Relaxed crystal structures

RhTiS3 (P-31m), relaxed in r2SCAN+rVV10:
{"group": "P-31m", "cell": {"a": 5.855, "c": 5.764}, "sites": [["Rh", "1a", 0, 0, 0], ["Rh", "1b", 0, 0, 0.5], ["Ti", "2c", "1/3", "2/3", 0], ["S", "6k", 0.3314, 0, 0.2489]]}

RhTiS3 (R-3), relaxed in r2SCAN+rVV10:
{"group": "R-3", "cell": {"a": 5.881, "c": 17.182}, "sites": [["Rh", "3a", 0, 0, 0], ["Rh", "3b", 0, 0, 0.5], ["Ti", "6c", 0, 0, 0.3321], ["S", "18f", 0.3359, 0.0015, 0.2503]]}

RhTiS3 (P21/c), relaxed in r2SCAN+rVV10:
{"group": "P2_1/n", "cell": {"a": 6.107, "b": 6.166, "c": 8.756, "beta": 91.27}, "sites": [["Rh", "4e", 0.2523, 0.0566, 0.0974], ["Ti", "4e", 0.2645, 0.4478, 0.9077], ["S", "4e", 0.3861, 0.4228, 0.1682], ["S", "4e", 0.3947, 0.0914, 0.8422], ["S", "4e", 0.9412, 0.2437, -0.0017]]}

Ti2S3 (Pbcn), no spin, relaxed in r2SCAN+rVV10:
{"group": "Pbcn", "cell": {"a": 9.042, "b": 6.095, "c": 6.392}, "sites": [["Ti", "8d", 0.0801, 0.2386, 0.0638], ["S", "4c", 0, 0.5674, 0.25], ["S", "8d", 0.1667, 0.1047, 0.4042]]}

RhTiS3 (P21/m), relaxed in r2SCAN+rVV10:
{"group": "P2_1/m", "cell": {"a": 5.922, "b": 3.402, "c": 8.758, "beta": 101.86}, "sites": [["Ti", "2e", 0.2727, 0.25, 0.0093], ["Rh", "2e", 0.14, 0.25, 0.6626], ["S", "2e", 0.525, 0.25, 0.8231], ["S", "2e", 0.9671, 0.25, 0.1618], ["S", "2e", 0.7774, 0.25, 0.4975]]}

RhTiS3 (P-1), no spin, relaxed in r2SCAN+rVV10:
{"group": "P-1", "cell": {"a": 5.927, "b": 6.394, "c": 34.807, "alpha": 94.23, "beta": 89.97, "gamma": 89.99}, "sites": [["Ti", "2i", 0.2493, 0.0809, 0.019], ["Ti", "2i", 0.7531, 0.222, 0.0628], ["Ti", "2i", 0.2508, 0.3631, 0.1056], ["Ti", "2i", 0.7462, 0.5218, 0.1465], ["Ti", "2i", 0.2428, 0.6718, 0.1912], ["Ti", "2i", 0.7643, 0.8187, 0.2333], ["Ti", "2i", 0.2612, 0.973, 0.2766], ["Ti", "2i", 0.7542, 0.1721, 0.1915], ["Rh", "2i", 0.2499, 0.7223, 0.0638], ["Rh", "2i", 0.7387, 0.4561, 0.2797], ["Rh", "2i", 0.7518, 0.9752, 0.3542], ["Rh", "2i", 0.2495, 0.4747, 0.3537], ["Rh", "2i", 0.7508, 0.4329, 0.4047], ["Rh", "2i", 0.2487, 0.9324, 0.4051], ["Rh", "2i", 0.251, 0.4594, 0.4742], ["Rh", "2i", 0.7485, 0.9594, 0.4742], ["S", "2i", 0.9168, 0.2611, 0.0002], ["S", "2i", 0.4218, 0.4023, 0.0423], ["S", "2i", 0.5831, 0.8911, 0.0427], ["S", "2i", 0.9171, 0.552, 0.0845], ["S", "2i", 0.08, 0.0419, 0.0841], ["S", "2i", 0.4136, 0.7018, 0.128], ["S", "2i", 0.5828, 0.1815, 0.127], ["S", "2i", 0.92, 0.8507, 0.1677], ["S", "2i", 0.0867, 0.3383, 0.1689], ["S", "2i", 0.4147, 0.0018, 0.2131], ["S", "2i", 0.5713, 0.4916, 0.2125], ["S", "2i", 0.9232, 0.1503, 0.254], ["S", "2i", 0.0867, 0.6353, 0.255], ["S", "2i", 0.3913, 0.3132, 0.2954], ["S", "2i", 0.6064, 0.8098, 0.2964], ["S", "2i", 0.889, 0.3279, 0.3403], ["S", "2i", 0.1115, 0.8268, 0.3411], ["S", "2i", 0.449, 0.2032, 0.3795], ["S", "2i", 0.5509, 0.7036, 0.3797], ["S", "2i", 0.8929, 0.0813, 0.4155], ["S", "2i", 0.1075, 0.5801, 0.4156], ["S", "2i", 0.3906, 0.0977, 0.4634], ["S", "2i", 0.6094, 0.5974, 0.4634], ["S", "2i", 0.9491, 0.2499, 0.5]]}

RhTiS3 (P3), relaxed in r2SCAN+rVV10:
{"group": "P3", "cell": {"a": 5.896, "c": 33.311}, "sites": [["Ti", "1a", 0, 0, -0.0043], ["Ti", "1b", "1/3", "2/3", 0], ["Ti", "1c", "2/3", "1/3", 0.0009], ["Rh", "1a", 0, 0, 0.0834], ["Ti", "1a", 0, 0, 0.171], ["Ti", "1b", "1/3", "2/3", 0.1666], ["Ti", "1c", "2/3", "1/3", 0.1688], ["Rh", "1b", "1/3", "2/3", 0.2542], ["Ti", "1a", 0, 0, 0.3395], ["Ti", "1b", "1/3", "2/3", 0.3417], ["Ti", "1c", "2/3", "1/3", 0.3373], ["Rh", "1c", "2/3", "1/3", 0.425], ["Ti", "1a", 0, 0, 0.5088], ["Ti", "1b", "1/3", "2/3", 0.5099], ["Ti", "1c", "2/3", "1/3", 0.5116], ["Rh", "1a", 0, 0, 0.5999], ["Rh", "1b", "1/3", "2/3", 0.6747], ["Rh", "1c", "2/3", "1/3", 0.6647], ["Rh", "1c", "2/3", "1/3", 0.7585], ["Rh", "1a", 0, 0, 0.7427], ["Rh", "1a", 0, 0, 0.8384], ["Rh", "1b", "1/3", "2/3", 0.822], ["Rh", "1b", "1/3", "2/3", 0.9148], ["Rh", "1c", "2/3", "1/3", 0.9045], ["S", "3d", 0.3302, -0.0032, 0.0413], ["S", "3d", 0.6692, 0.0029, 0.1257], ["S", "3d", 0.3361, 0.0002, 0.2121], ["S", "3d", 0.6669, -0.0028, 0.2963], ["S", "3d", 0.3333, 0.0028, 0.3826], ["S", "3d", 0.6649, -0.0009, 0.4668], ["S", "3d", 0.3343, -0.001, 0.5529], ["S", "3d", 0.638, -0.0156, 0.6298], ["S", "3d", 0.3622, 0.0245, 0.7106], ["S", "3d", 0.6992, 0.0004, 0.7903], ["S", "3d", 0.3396, 0.9774, 0.8702], ["S", "3d", 0.6707, 0.0127, 0.9536]]}

RhTiS3 (P1), relaxed in r2SCAN+rVV10:
{"group": "P1", "cell": {"a": 5.899, "b": 5.901, "c": 41.752, "alpha": 88.68, "beta": 92.67, "gamma": 120.01}, "sites": [["Ti", "1a", 0, 0, 0], ["Ti", "1a", 0.3376, 0.6618, -0.0001], ["Ti", "1a", 0.6773, 0.3342, 0.9969], ["Ti", "1a", 0.0455, -0.0038, 0.1327], ["Ti", "1a", 0.3799, 0.662, 0.1344], ["Ti", "1a", 0.713, 0.3288, 0.1363], ["Ti", "1a", 0.0921, -0.004, 0.2725], ["Ti", "1a", 0.4242, 0.6625, 0.2689], ["Ti", "1a", 0.7581, 0.3293, 0.2707], ["Ti", "1a", 0.1365, -0.0037, 0.4069], ["Ti", "1a", 0.4705, 0.6631, 0.4087], ["Ti", "1a", 0.8026, 0.3297, 0.4051], ["Ti", "1a", 0.1812, -0.0033, 0.542], ["Ti", "1a", 0.515, 0.6635, 0.5429], ["Ti", "1a", 0.8488, 0.3301, 0.5444], ["Rh", "1a", 0.6921, 0.3294, 0.0659], ["Rh", "1a", 0.0688, -0.0043, 0.2026], ["Rh", "1a", 0.4473, 0.6628, 0.3388], ["Rh", "1a", 0.8258, 0.3299, 0.4752], ["Rh", "1a", 0.2055, -0.0031, 0.6149], ["Rh", "1a", 0.5586, 0.6637, 0.6745], ["Rh", "1a", 0.8892, 0.3303, 0.6666], ["Rh", "1a", 0.914, 0.3305, 0.7414], ["Rh", "1a", 0.2432, -0.0028, 0.7289], ["Rh", "1a", 0.2683, -0.0027, 0.805], ["Rh", "1a", 0.5975, 0.664, 0.7925], ["Rh", "1a", 0.6231, 0.6642, 0.8692], ["Rh", "1a", 0.9515, 0.331, 0.8557], ["Rh", "1a", 0.9767, 0.3318, 0.9303], ["Rh", "1a", 0.3073, -0.0028, 0.9198], ["S", "1a", 0.3482, -0.0008, 0.0325], ["S", "1a", 0.0124, 0.3309, 0.032], ["S", "1a", 0.6802, 0.6623, 0.0324], ["S", "1a", 0.6992, -0.0042, 0.1], ["S", "1a", 0.0348, 0.6592, 0.1], ["S", "1a", 0.3707, 0.3318, 0.1], ["S", "1a", 0.3879, -0.0075, 0.1689], ["S", "1a", 0.0603, 0.3288, 0.1689], ["S", "1a", 0.7243, 0.665, 0.1689], ["S", "1a", 0.7495, -0.0012, 0.2362], ["S", "1a", 0.0772, 0.6625, 0.2362], ["S", "1a", 0.4136, 0.3264, 0.2362], ["S", "1a", 0.4392, -0.0038, 0.3051], ["S", "1a", 0.1027, 0.3322, 0.3051], ["S", "1a", 0.7668, 0.6598, 0.3051], ["S", "1a", 0.7919, -0.0067, 0.3724], ["S", "1a", 0.1281, 0.6661, 0.3724], ["S", "1a", 0.4553, 0.3295, 0.3724], ["S", "1a", 0.4813, -0.0007, 0.4413], ["S", "1a", 0.145, 0.327, 0.4413], ["S", "1a", 0.8173, 0.663, 0.4413], ["S", "1a", 0.8351, -0.0041, 0.5086], ["S", "1a", 0.171, 0.6622, 0.5086], ["S", "1a", 0.5047, 0.3318, 0.5086], ["S", "1a", 0.5271, -0.0044, 0.5773], ["S", "1a", 0.1942, 0.3321, 0.5773], ["S", "1a", 0.8578, 0.6626, 0.5773], ["S", "1a", 0.8513, 0.9815, 0.6386], ["S", "1a", 0.2288, 0.6504, 0.6386], ["S", "1a", 0.5598, 0.3589, 0.6386], ["S", "1a", 0.5968, 0.0214, 0.7031], ["S", "1a", 0.2103, 0.3349, 0.7031], ["S", "1a", 0.8969, 0.6349, 0.7031], ["S", "1a", 0.9551, -0.0016, 0.7668], ["S", "1a", 0.2546, 0.6956, 0.7668], ["S", "1a", 0.5574, 0.2979, 0.7668], ["S", "1a", 0.61, 0.9644, 0.8306], ["S", "1a", 0.3097, 0.3636, 0.8305], ["S", "1a", 0.9105, 0.6642, 0.8305], ["S", "1a", 0.9711, 1.0301, 0.8943], ["S", "1a", 0.2658, 0.638, 0.8942], ["S", "1a", 0.6578, 0.3254, 0.8943], ["S", "1a", 0.6324, -0.0115, 0.9619], ["S", "1a", 0.32, 0.3091, 0.9624], ["S", "1a", 1.0102, 0.6858, 0.9626]]}

RhTiS3 (P1), relaxed in r2SCAN+rVV10:
{"group": "P1", "cell": {"a": 6.509, "b": 6.777, "c": 8.175, "alpha": 91, "beta": 105.2, "gamma": 103.65}, "sites": [["Rh", "1a", 0, 0, 0], ["Rh", "1a", 0.0029, 0.7878, 0.4852], ["Rh", "1a", 0.3509, 0.3495, 0.3436], ["Rh", "1a", 0.3693, 0.1349, 0.8316], ["Ti", "1a", 0.0104, 0.2264, 0.5218], ["Ti", "1a", 0.3546, 0.5723, 0.8449], ["Ti", "1a", 0.6746, 0.4118, 0.1524], ["Ti", "1a", 0.6882, 0.9059, 0.1943], ["S", "1a", 0.0571, 0.274, 0.8183], ["S", "1a", 0.1018, 0.8097, 0.7944], ["S", "1a", 0.2623, 0.5703, 0.5361], ["S", "1a", 0.3092, 0.0839, 0.5306], ["S", "1a", 0.3942, 0.1064, 0.1399], ["S", "1a", 0.3931, 0.6028, 0.1438], ["S", "1a", 0.6116, 0.9123, 0.8781], ["S", "1a", 0.6538, 0.4367, 0.8584], ["S", "1a", 0.7129, 0.9419, 0.4858], ["S", "1a", 0.7453, 0.4548, 0.4615], ["S", "1a", 0.959, 0.2321, 0.2022], ["S", "1a", 0.9625, 0.7367, 0.1895]]}
